Relaxed structures from a DFT study of these cases:
- an O vacancy near the interface of amorphous HfO2 on amorphous InGaZn4O7
- an O vacancy with added N near the interface of amorphous HfO2 on amorphous InGaZn4O7

They can include metastable forms and reference structures, such as a clean host or a free molecule. Learned potentials proposed many of the starting structures, and made any amorphous part.

A periodic cell (Ga11Hf40In11NO156Zn44, charge +4, net moment 1 μB), relaxed in r2SCAN:
263
Lattice="11 0 0 0 11 0 0 0 26.5684" pbc="T T T"
Zn 9.782 0.793 0.124
O 4.86 8.573 0.088
O 9.482 9.767 0.054
O 3.067 6.502 0.618
O 10.894 7.175 0.564
O 7.473 9.056 0.8
In 1.249 2.498 0.884
Zn 7.383 6.808 0.932
O 2.251 9.83 1.01
N 8.737 9.388 1.146
Zn 5.003 2.041 1.234
O 6.168 5.377 1.194
O 5.18 0.138 1.446
O 1.358 4.49 1.481
Zn 3.429 8.384 1.507
O 10.434 1.691 1.812
In 7.193 0.013 2.012
Zn 4.344 5.634 1.982
Zn 9.918 7.841 2.244
Zn 3.276 10.968 2.184
O 4.896 3.514 2.406
O 2.423 1.747 2.489
Zn 6.788 4.137 2.652
O 8.828 4.247 2.657
O 8.024 7.19 2.778
O 7.453 1.842 2.856
Ga 9.17 2.494 2.908
O 4.461 7.533 2.899
Zn 1.27 5.183 3.242
Zn 6.22 7.979 3.439
O 10.894 6.521 3.592
Zn 0.848 1.782 3.708
O 3.228 5.385 3.663
O 6.912 9.83 3.761
In 3.503 3.195 3.862
O 10.159 9.132 3.907
O 3.824 10.567 3.997
In 8.848 5.711 4.174
O 1.502 3.507 4.431
Zn 5.57 0.122 4.491
O 9.978 1.875 4.518
O 2.144 8.299 4.464
O 6.899 4.855 4.551
Ga 3.552 6.963 4.619
Ga 0.348 7.92 4.728
Zn 10.159 10.924 4.71
Zn 8.304 8.936 4.898
O 4.912 2.07 4.996
O 1.174 0.239 5.117
Ga 2.633 9.963 5.189
Zn 6.318 3.312 5.472
O 5.168 7.465 5.475
O 8.193 7.194 5.688
Zn 0.985 4.718 5.949
O 9.976 4.974 5.863
O 8.895 10.396 6.124
Zn 9.55 3.074 6.164
Zn 6.454 6.085 6.17
O 2.385 6.104 6.256
O 5.963 10.855 6.421
O 0.059 7.919 6.534
Ga 1.123 1.359 6.651
O 7.736 2.42 6.697
Zn 4.63 1.349 6.78
Zn 5.315 8.956 6.769
Ga 7.66 0.519 6.942
O 0.444 3.026 6.948
O 5.292 4.497 6.87
O 3.265 9.398 6.859
O 2.806 1.056 7.327
In 9.431 6.576 7.352
Zn 3.65 5.255 7.526
Zn 10.319 9.573 7.45
Zn 1.96 7.654 7.567
O 10.971 0.402 7.712
O 7.582 5.519 7.946
O 6.322 8.309 8.319
In 6.535 3.659 8.432
Ga 2.657 10.447 8.446
O 5.188 2.021 8.508
O 7.687 0.278 8.742
O 10.665 5.563 8.731
O 9.378 8.385 8.73
O 1.331 9.159 8.735
Zn 0.621 3.881 8.761
O 3.44 6.911 8.848
O 2.587 4.141 8.885
Zn 3.291 2.361 9.247
Ga 0.233 0.939 9.469
Zn 4.633 8.337 9.458
O 4.194 10.237 9.544
Zn 5.757 0.531 9.597
In 6.744 6.443 9.625
O 2.052 0.781 9.795
In 7.698 9.342 9.789
O 10.725 2.61 9.906
O 5.324 4.894 9.995
In 10.911 8.933 10.331
Zn 8.273 1.38 10.424
O 7.369 3.139 10.394
In 3.272 5.502 10.45
O 10.098 10.873 10.386
Ga 10.298 5.901 10.481
O 6.078 8.006 10.842
O 8.441 6.113 10.878
O 0.588 7.106 11.016
O 4.056 2.115 11.057
O 6.919 10.994 11.084
Zn 5.585 3.359 11.355
In 3.375 0.018 11.498
O 8.932 8.854 11.494
Zn 8.43 4.267 11.657
O 10.438 4.569 11.768
Zn 10.82 2.644 11.869
O 1.626 9.82 11.873
O 2.289 4.593 12.094
O 3.74 6.899 12.068
Zn 2.11 7.974 12.089
Zn 9.348 10.64 12.226
O 9.105 1.633 12.274
Zn 2.777 2.678 12.487
Zn 8.274 7.374 12.548
O 4.718 9.76 12.531
Ga 5.182 7.981 12.553
Zn 6.373 10.79 12.933
O 5.169 4.034 13.126
Zn 0.599 5.519 13.075
O 1.028 1.817 13.159
O 6.509 7.034 13.445
O 3.756 0.974 13.459
Zn 3.557 5.194 13.534
O 8.206 4.132 13.589
Zn 1.049 10.833 13.553
O 1.392 7.253 13.717
O 6.575 1.621 13.755
Ga 8.295 2.296 13.844
O 10.223 10.031 13.837
O 9.567 6.693 13.853
Zn 6.484 5.066 14.057
Zn 10.723 8.18 14.286
O 7.175 9.607 14.27
O 3.028 3.254 14.463
Zn 4.07 10.354 14.642
Hf 4.874 2.26 14.672
O 0.026 4.362 14.681
O 4.496 8.37 14.738
O 2.096 9.995 14.999
O 9.339 1.529 15.144
Hf 1.195 2.805 15.088
Hf 9.327 5.315 15.343
O 3.172 5.921 15.302
Hf 8.755 10.37 15.347
Hf 2.551 7.848 15.363
Hf 6.511 7.882 15.515
O 7.324 5.95 15.642
O 5.296 3.867 15.92
O 4.803 0.75 16.048
O 0.633 7.933 16.105
O 8.479 8.387 16.092
O 8.3 3.799 16.243
O 0.874 1.291 16.29
O 7.575 0.483 16.557
O 10.29 10.052 16.578
O 2.005 3.53 16.86
Hf 3.579 4.793 16.938
O 5.341 6.541 16.975
O 5.882 9.09 17.037
Hf 1.323 10.379 17.003
Hf 8.846 2.07 17.177
O 9.847 6.058 17.156
O 2.868 8.793 17.201
Hf 6.694 4.708 17.364
Hf 10.093 8.082 17.389
Hf 5.881 0.053 17.678
O 10.34 3.514 18.058
Hf 4.448 7.922 18.183
O 10.182 1.028 18.349
O 7.324 2.827 18.288
O 3.018 6.191 18.278
O 2.086 0.57 18.422
Hf 1.038 2.275 18.372
O 4.952 4.232 18.417
O 0.32 9.389 18.646
O 7.738 5.835 18.783
O 8.775 8.655 18.89
O 7.518 0.199 19.019
O 4.692 9.866 18.995
O 5.15 1.457 19.209
Hf 9.649 5.085 19.159
O 2.337 3.702 19.34
O 0.422 6.84 19.398
Hf 9.418 10.584 19.549
O 5.68 7.384 19.763
Hf 4.247 3.197 19.998
Hf 1.962 5.617 20.018
Hf 7.243 1.941 20.232
Hf 7.712 7.577 20.171
Hf 1.167 8.698 20.324
O 8.66 3.639 20.368
O 0.642 2.032 20.484
O 2.901 7.559 20.495
Hf 4.391 10.926 20.611
O 10.978 4.634 20.735
O 9.004 1.084 20.844
O 9.127 6.434 20.903
O 2.476 10.163 21.042
O 0.007 10.352 21.047
O 5.962 3.369 21.053
O 3.691 5 21.146
O 3.413 1.653 21.211
O 8.487 9.521 21.306
O 6.208 0.49 21.408
Hf 10.022 2.706 21.515
Hf 4.771 7.38 21.595
Hf 1.615 0.838 21.78
O 4.824 9.394 21.935
O 6.826 7.965 22.054
O 0.258 8.054 22.089
O 1.488 5.852 22.301
Hf 10.332 5.8 22.38
O 5.893 5.884 22.538
Hf 6.75 10.001 22.626
O 7.941 2.489 22.671
Hf 6.648 4.071 22.848
Hf 9.945 9.905 22.759
O 10.866 1.154 22.932
Hf 3.149 4.762 23.095
O 2.103 3.089 23.165
O 10.459 3.851 23.202
O 3.643 7.055 23.282
O 8.424 5.453 23.361
O 4.763 3.527 23.559
Hf 1.602 7.543 23.562
O 8.393 10.862 23.627
O 8.991 8.214 23.663
O 2.264 0.6 23.825
Hf 7.202 7.051 23.944
O 5.84 0.573 24.17
O 6.282 8.924 24.437
O 0.276 9.374 24.437
Hf 7.687 1.56 24.543
Hf 0.595 2.409 24.471
O 0.066 6.575 24.492
Hf 3.876 1.906 24.573
O 7.294 3.612 24.891
Zn 9.231 4.17 24.877
O 2.478 5.694 24.87
O 2.585 8.512 25.047
O 5.728 6.114 25.117
O 9.529 2.029 25.196
Hf 4.069 7.135 25.488
Hf 9.931 8.011 25.459
Hf 1.974 10.371 25.598
O 3.851 0.129 25.731
O 2.367 2.699 25.672
O 0.051 4.06 25.781
O 8.277 6.934 25.813
Hf 5.702 10.299 25.905
O 0.665 0.868 26.075
O 5.031 2.666 26.057
Zn 5.946 4.371 26.088
O 7.365 0.555 26.432
Hf 1.126 5.665 26.455

A periodic cell (Ga11Hf40In11NO156Zn44, charge -1), relaxed in r2SCAN:
263
Lattice="11 0 0 0 11 0 0 0 26.5684" pbc="T T T"
O 4.373 8.619 0.142
O 10.95 7.02 0.524
O 2.966 6.474 0.663
N 9.731 9.459 0.814
In 1.474 2.462 0.865
O 6.745 8.983 0.906
Zn 0.147 10.714 1.04
Zn 7.345 7.133 1.107
O 6.186 5.557 1.316
Zn 5.938 1.786 1.414
Zn 2.855 8.37 1.445
O 1.329 4.436 1.496
O 1.89 9.977 1.54
In 8.072 10.503 1.527
O 5.152 10.991 1.532
O 10.875 1.575 2.038
Zn 4.434 6.021 1.96
Zn 10.111 8.013 2.121
Zn 3.338 0.057 2.201
O 7.794 1.426 2.315
O 2.637 1.855 2.508
Zn 5.557 9.166 2.501
O 5.409 3.238 2.574
O 8.905 4.108 2.681
Zn 6.933 4.366 2.69
Ga 9.3 2.34 2.765
O 8.416 7.227 2.797
O 4.261 7.812 2.871
Zn 1.477 5.168 3.23
O 3.462 5.43 3.62
O 7.059 9.954 3.583
Zn 0.987 1.839 3.728
In 3.747 3.218 3.735
O 0.123 6.486 3.674
O 10.245 9.155 3.975
In 9.067 5.695 4.114
O 4.013 10.574 4.051
Zn 5.821 0.237 4.379
Zn 8.201 8.642 4.397
O 9.953 1.869 4.519
O 1.732 3.521 4.466
O 7.099 4.879 4.624
Ga 3.656 7.075 4.568
O 2.199 8.341 4.596
Zn 10.118 10.932 4.711
Ga 0.406 7.938 4.776
O 5.042 2.061 5.035
O 1.279 0.295 5.102
Ga 2.739 10.027 5.182
Zn 6.37 3.367 5.47
O 8.275 7.194 5.68
O 5.049 7.383 5.728
Zn 1.042 4.679 5.93
O 10.044 4.948 5.876
Zn 9.56 3.056 6.1
Zn 6.538 6.147 6.086
O 8.916 10.441 6.152
O 2.353 6.073 6.317
O 6.016 10.851 6.399
Ga 1.191 1.343 6.649
O 0.096 7.929 6.593
Zn 5.372 8.993 6.746
Zn 4.676 1.3 6.765
O 7.766 2.435 6.753
O 0.448 2.975 6.941
O 5.361 4.512 6.881
O 3.298 9.498 6.902
Ga 7.687 0.519 6.96
In 9.471 6.57 7.327
O 2.862 1.143 7.419
Zn 10.193 9.559 7.364
Zn 3.716 5.297 7.473
Zn 1.987 7.645 7.564
O 0.168 0.256 7.739
O 7.638 5.528 7.988
In 6.596 3.655 8.414
O 6.353 8.353 8.357
O 5.244 2.022 8.503
Ga 2.66 10.457 8.475
Zn 0.649 3.885 8.721
O 10.689 5.568 8.743
O 7.705 0.282 8.773
O 9.408 8.392 8.765
O 2.61 4.141 8.894
O 3.519 6.892 8.854
O 1.5 9.055 8.882
Zn 3.328 2.356 9.206
Ga 0.249 0.925 9.46
Zn 4.636 8.367 9.456
Zn 5.748 0.552 9.634
In 6.733 6.466 9.609
O 4.204 10.259 9.6
O 10.677 2.596 9.816
In 7.711 9.349 9.809
O 2.052 0.774 9.853
O 5.355 4.892 10.035
In 10.954 8.938 10.318
Zn 8.269 1.357 10.445
O 7.375 3.122 10.412
In 3.3 5.507 10.447
O 10.114 10.878 10.404
Ga 10.275 5.916 10.473
O 8.426 6.125 10.889
O 6.05 7.997 10.867
O 4.085 2.099 11.041
O 0.528 7.106 11.1
O 6.902 10.987 11.111
Zn 5.581 3.357 11.364
O 8.935 8.868 11.51
In 3.33 10.98 11.533
Zn 8.407 4.273 11.646
O 10.408 4.55 11.728
Zn 10.76 2.629 11.776
O 1.586 9.788 11.933
O 2.28 4.594 12.067
O 3.712 6.883 12.104
Zn 2.067 7.949 12.188
O 9.079 1.598 12.309
Zn 9.412 10.625 12.259
Zn 2.74 2.668 12.384
Zn 8.299 7.388 12.559
Ga 5.167 7.943 12.586
O 4.71 9.734 12.592
O 1.017 1.816 12.956
Zn 6.375 10.779 12.957
Zn 0.555 5.455 13.07
O 5.137 4.012 13.163
O 6.547 7.02 13.427
O 3.708 0.932 13.458
O 8.168 4.102 13.565
Zn 3.475 5.124 13.601
Zn 1.049 10.851 13.688
O 6.537 1.617 13.79
O 1.393 7.112 13.792
Ga 8.269 2.272 13.885
O 9.552 6.657 13.883
O 10.208 9.962 13.885
Zn 6.469 5.081 13.99
Zn 10.748 8.114 14.348
O 7.166 9.584 14.285
O 2.94 3.202 14.38
O 10.923 4.261 14.624
Zn 4.074 10.256 14.607
Hf 4.795 2.236 14.675
O 4.518 8.203 14.726
O 2.185 9.705 14.881
Hf 1.124 2.681 14.972
O 9.327 1.525 15.193
Hf 9.273 5.247 15.343
O 3.112 5.746 15.424
Hf 2.584 7.703 15.443
Hf 8.745 10.316 15.38
Hf 6.505 7.841 15.543
O 0.989 0.839 15.577
O 7.259 5.887 15.616
O 4.754 0.688 16.018
O 5.096 3.762 16.031
O 8.469 8.339 16.118
O 8.188 3.742 16.224
O 0.649 7.934 16.17
O 7.524 0.465 16.526
O 10.251 9.989 16.631
O 1.821 3.304 16.792
Hf 1.312 10.273 16.866
O 5.377 6.58 17.02
O 5.871 9.108 17.013
Hf 3.377 4.621 17.112
O 9.812 6.018 17.113
Hf 8.717 2.058 17.243
O 2.905 8.788 17.196
Hf 6.599 4.714 17.383
Hf 10.105 8.019 17.485
Hf 5.842 0.076 17.665
O 1.942 0.705 18.065
O 10.241 3.511 18.062
Hf 4.461 7.922 18.21
O 10.162 1.027 18.291
O 7.238 2.878 18.343
O 2.956 6.229 18.274
Hf 0.902 2.308 18.512
O 4.878 4.272 18.492
O 7.684 5.804 18.731
O 0.333 9.387 18.656
O 8.741 8.67 18.913
O 7.511 0.321 18.988
O 4.742 9.881 18.975
O 5.08 1.494 19.198
O 2.312 3.806 19.195
Hf 9.566 5.113 19.188
O 0.256 6.827 19.283
Hf 9.363 10.604 19.57
O 5.639 7.418 19.834
Hf 4.18 3.237 20.088
Hf 1.832 5.677 20.068
Hf 7.209 1.997 20.337
Hf 7.658 7.702 20.314
O 8.653 3.641 20.384
Hf 1.085 8.789 20.385
O 0.639 2.001 20.514
O 2.776 7.583 20.542
O 2.39 10.334 20.522
Hf 4.352 10.982 20.553
O 10.957 4.666 20.726
O 8.989 1.124 20.849
O 8.978 6.409 20.935
O 5.888 3.429 21.101
O 10.881 10.357 21.058
O 3.329 1.678 21.189
O 3.561 5.006 21.163
O 8.343 9.518 21.271
O 6.162 0.517 21.421
Hf 10.025 2.745 21.567
Hf 4.677 7.394 21.672
Hf 1.583 0.708 21.844
O 4.687 9.457 21.894
O 10.942 8.012 22.044
O 6.691 8.001 22.168
O 1.406 5.979 22.278
Hf 10.219 5.9 22.484
O 5.715 5.888 22.627
O 7.825 2.536 22.653
Hf 6.553 10.055 22.75
Hf 9.844 9.863 22.836
O 10.843 1.164 22.94
O 1.734 3.306 22.99
Hf 6.537 4.086 22.973
O 1.737 9.729 22.964
Hf 2.967 4.727 23.133
O 10.285 3.947 23.197
O 3.534 7.269 23.344
O 8.252 5.495 23.423
Hf 1.492 7.736 23.48
O 4.617 3.498 23.63
O 8.262 10.899 23.561
O 2.352 1.025 23.78
O 8.793 8.299 23.801
Hf 7.106 7.087 24.112
O 5.707 0.591 24.206
O 10.935 6.692 24.421
Hf 0.544 2.466 24.495
O 6.009 8.886 24.514
O 10.853 9.583 24.626
Hf 7.738 1.522 24.657
Hf 4.055 1.905 24.858
Zn 9.137 4.15 24.903
O 2.459 5.676 24.867
O 7.184 3.594 24.969
Hf 1.852 10.437 24.981
O 9.534 2.087 25.088
O 5.584 6.112 25.248
O 2.158 8.421 25.287
Hf 3.9 7.172 25.468
O 2.393 2.908 25.618
O 10.969 4.081 25.747
Hf 9.841 8.113 25.692
O 3.658 0.039 25.759
O 8.181 6.975 25.907
O 0.814 0.862 26.032
Hf 5.542 10.187 26.089
O 7.23 0.445 26.324
Zn 5.908 4.413 26.271
O 5.117 2.614 26.372
Hf 1.109 5.587 26.425

A periodic cell (Ga11Hf40In11NO156Zn44, net moment 1 μB), relaxed in r2SCAN:
263
Lattice="11 0 0 0 11 0 0 0 26.5684" pbc="T T T"
O 4.376 8.614 0.136
O 10.947 7.093 0.568
O 2.955 6.472 0.665
N 9.726 9.527 0.846
In 1.466 2.511 0.854
O 6.742 8.972 0.929
Zn 7.328 7.124 1.103
Zn 0.168 10.767 1.069
O 6.179 5.552 1.317
Zn 5.906 1.801 1.435
O 1.297 4.478 1.481
Zn 2.865 8.367 1.452
O 1.89 9.977 1.504
O 5.168 10.989 1.531
In 7.994 10.509 1.621
O 10.863 1.598 2.036
Zn 4.427 6.01 1.972
Zn 3.336 0.076 2.17
Zn 10.188 7.863 2.183
O 7.773 1.455 2.342
O 2.625 1.868 2.491
Zn 5.526 9.152 2.519
O 5.386 3.257 2.577
O 8.897 4.13 2.687
Zn 6.922 4.365 2.695
Ga 9.292 2.361 2.778
O 8.429 7.264 2.776
O 4.24 7.799 2.88
Zn 1.47 5.176 3.224
O 3.448 5.426 3.62
O 0.108 6.518 3.638
O 7.037 9.957 3.596
Zn 0.979 1.854 3.72
In 3.732 3.223 3.746
O 10.262 9.169 3.881
O 4 10.582 4.021
In 9.033 5.711 4.13
Zn 5.796 0.257 4.38
O 9.954 1.877 4.522
O 1.715 3.536 4.453
Zn 8.207 8.696 4.456
O 7.081 4.893 4.625
Ga 3.63 7.056 4.599
O 2.193 8.357 4.577
Zn 10.145 10.938 4.706
Ga 0.407 7.962 4.764
O 5.031 2.069 5.035
O 1.267 0.298 5.092
Ga 2.741 10.037 5.171
Zn 6.37 3.369 5.476
O 8.276 7.204 5.669
O 5.051 7.388 5.72
Zn 1.049 4.696 5.93
O 10.05 4.969 5.864
Zn 9.566 3.072 6.105
Zn 6.525 6.149 6.105
O 8.902 10.392 6.096
O 2.374 6.101 6.279
O 6.016 10.854 6.385
Ga 1.181 1.358 6.639
O 0.087 7.947 6.566
O 7.772 2.428 6.732
Zn 5.37 8.996 6.744
Zn 4.678 1.306 6.768
Ga 7.699 0.508 6.932
O 0.461 3.003 6.931
O 5.349 4.508 6.879
O 3.302 9.501 6.885
In 9.467 6.585 7.329
O 2.853 1.14 7.395
Zn 10.206 9.576 7.372
Zn 3.712 5.309 7.482
Zn 1.996 7.671 7.549
O 0.096 0.314 7.707
O 7.627 5.539 7.968
O 6.354 8.354 8.348
In 6.586 3.661 8.416
O 5.236 2.024 8.502
Ga 2.67 10.47 8.464
O 7.715 0.279 8.746
Zn 0.648 3.894 8.723
O 10.689 5.578 8.731
O 3.5 6.91 8.847
O 9.41 8.398 8.75
O 1.459 9.101 8.826
O 2.61 4.157 8.885
Zn 3.323 2.368 9.206
Ga 0.242 0.938 9.444
Zn 4.642 8.369 9.454
Zn 5.755 0.553 9.623
In 6.739 6.47 9.609
O 4.202 10.263 9.59
O 2.047 0.786 9.829
O 10.677 2.609 9.816
In 7.717 9.353 9.799
O 5.351 4.901 10.025
In 10.959 8.952 10.316
Zn 8.277 1.364 10.426
O 7.374 3.129 10.402
In 3.295 5.521 10.448
O 10.111 10.888 10.389
Ga 10.287 5.925 10.467
O 8.435 6.13 10.877
O 6.057 8.006 10.86
O 4.08 2.107 11.037
O 0.551 7.115 11.069
O 6.911 10.994 11.093
Zn 5.579 3.364 11.362
O 8.946 8.872 11.499
In 3.331 10.993 11.527
Zn 8.417 4.277 11.637
O 10.418 4.561 11.724
Zn 10.768 2.637 11.777
O 1.588 9.799 11.916
O 2.288 4.601 12.072
O 3.717 6.898 12.092
Zn 2.072 7.961 12.177
Zn 9.417 10.634 12.249
O 9.082 1.607 12.294
Zn 2.744 2.674 12.392
Zn 8.305 7.394 12.55
Ga 5.17 7.955 12.581
O 4.715 9.747 12.581
Zn 6.382 10.786 12.944
O 1.019 1.827 12.966
Zn 0.564 5.455 13.071
O 5.142 4.019 13.161
O 6.553 7.028 13.417
O 3.709 0.945 13.455
O 8.178 4.109 13.559
Zn 3.482 5.127 13.61
Zn 1.049 10.87 13.689
O 6.539 1.621 13.781
O 1.394 7.121 13.776
Ga 8.271 2.278 13.869
O 9.555 6.666 13.878
O 10.213 9.974 13.876
Zn 6.479 5.088 13.978
Zn 10.75 8.125 14.334
O 7.169 9.589 14.278
O 2.949 3.213 14.388
O 10.931 4.271 14.63
Zn 4.079 10.267 14.599
Hf 4.802 2.24 14.676
O 4.523 8.21 14.713
O 2.186 9.724 14.876
Hf 1.136 2.696 14.985
O 9.32 1.527 15.181
Hf 9.28 5.26 15.341
O 3.11 5.758 15.433
Hf 2.583 7.716 15.422
Hf 8.746 10.326 15.372
Hf 6.51 7.845 15.53
O 0.987 0.857 15.597
O 7.263 5.893 15.61
O 4.762 0.69 16.015
O 5.101 3.768 16.033
O 8.47 8.345 16.113
O 8.198 3.755 16.225
O 0.649 7.938 16.157
O 7.533 0.462 16.539
O 10.253 9.996 16.621
O 1.835 3.313 16.809
Hf 1.313 10.276 16.865
O 5.377 6.568 17.013
O 5.874 9.102 17.009
Hf 3.387 4.636 17.121
O 9.816 6.022 17.12
Hf 8.731 2.064 17.225
O 2.905 8.775 17.187
Hf 6.601 4.709 17.375
Hf 10.101 8.027 17.468
Hf 5.843 0.07 17.665
O 1.944 0.695 18.084
O 10.249 3.51 18.063
Hf 4.47 7.919 18.194
O 10.153 1.025 18.296
O 7.24 2.855 18.329
O 2.973 6.226 18.318
Hf 0.906 2.301 18.52
O 4.885 4.262 18.499
O 0.336 9.383 18.645
O 7.682 5.799 18.736
O 8.75 8.655 18.919
O 7.492 0.28 19.005
O 4.728 9.875 18.97
O 5.085 1.484 19.208
O 2.311 3.794 19.224
Hf 9.562 5.102 19.186
O 0.277 6.828 19.315
Hf 9.356 10.597 19.568
O 5.632 7.411 19.835
Hf 4.184 3.222 20.09
Hf 1.836 5.663 20.091
Hf 7.203 1.977 20.318
Hf 7.657 7.685 20.304
O 8.646 3.624 20.378
Hf 1.065 8.763 20.377
O 0.624 1.986 20.521
O 2.747 7.561 20.621
O 2.387 10.303 20.571
Hf 4.348 10.961 20.561
O 10.94 4.662 20.741
O 8.977 1.108 20.85
O 8.972 6.392 20.939
O 5.894 3.404 21.11
O 10.871 10.331 21.057
O 3.327 1.661 21.189
O 3.575 4.994 21.193
O 8.341 9.505 21.286
O 6.154 0.509 21.434
Hf 10.005 2.729 21.576
Hf 4.683 7.361 21.672
Hf 1.576 0.708 21.85
O 4.698 9.431 21.894
O 10.953 7.971 22.063
O 6.697 7.975 22.168
O 1.406 5.926 22.314
Hf 10.215 5.883 22.472
O 5.739 5.867 22.648
O 7.857 2.522 22.672
Hf 6.575 10.032 22.729
Hf 9.871 9.853 22.847
O 10.832 1.143 22.949
O 1.733 3.24 22.959
Hf 6.542 4.05 22.977
O 1.633 9.713 23.019
Hf 2.957 4.664 23.144
O 10.301 3.93 23.208
O 8.271 5.47 23.442
O 3.566 7.281 23.369
Hf 1.538 7.7 23.46
O 4.623 3.463 23.632
O 8.273 10.871 23.566
O 2.349 0.985 23.799
O 8.833 8.24 23.773
Hf 7.099 7.06 24.095
O 5.726 0.58 24.238
Hf 0.541 2.454 24.493
O 10.969 6.693 24.478
O 6.05 8.877 24.518
Hf 7.757 1.492 24.668
O 10.761 9.664 24.735
Hf 4.058 1.873 24.863
Zn 9.139 4.128 24.902
O 2.469 5.658 24.866
O 7.18 3.563 24.979
Hf 1.834 10.418 25.02
O 9.546 2.084 25.112
O 5.591 6.102 25.26
O 2.124 8.392 25.294
Hf 3.908 7.156 25.477
O 2.398 2.905 25.595
Hf 9.848 8.064 25.631
O 10.989 4.094 25.747
O 3.661 0.014 25.768
O 8.18 6.981 25.91
O 0.822 0.874 26.068
Hf 5.561 10.173 26.08
O 7.286 0.387 26.334
Zn 5.908 4.394 26.273
O 5.108 2.597 26.383
Hf 1.102 5.629 26.405
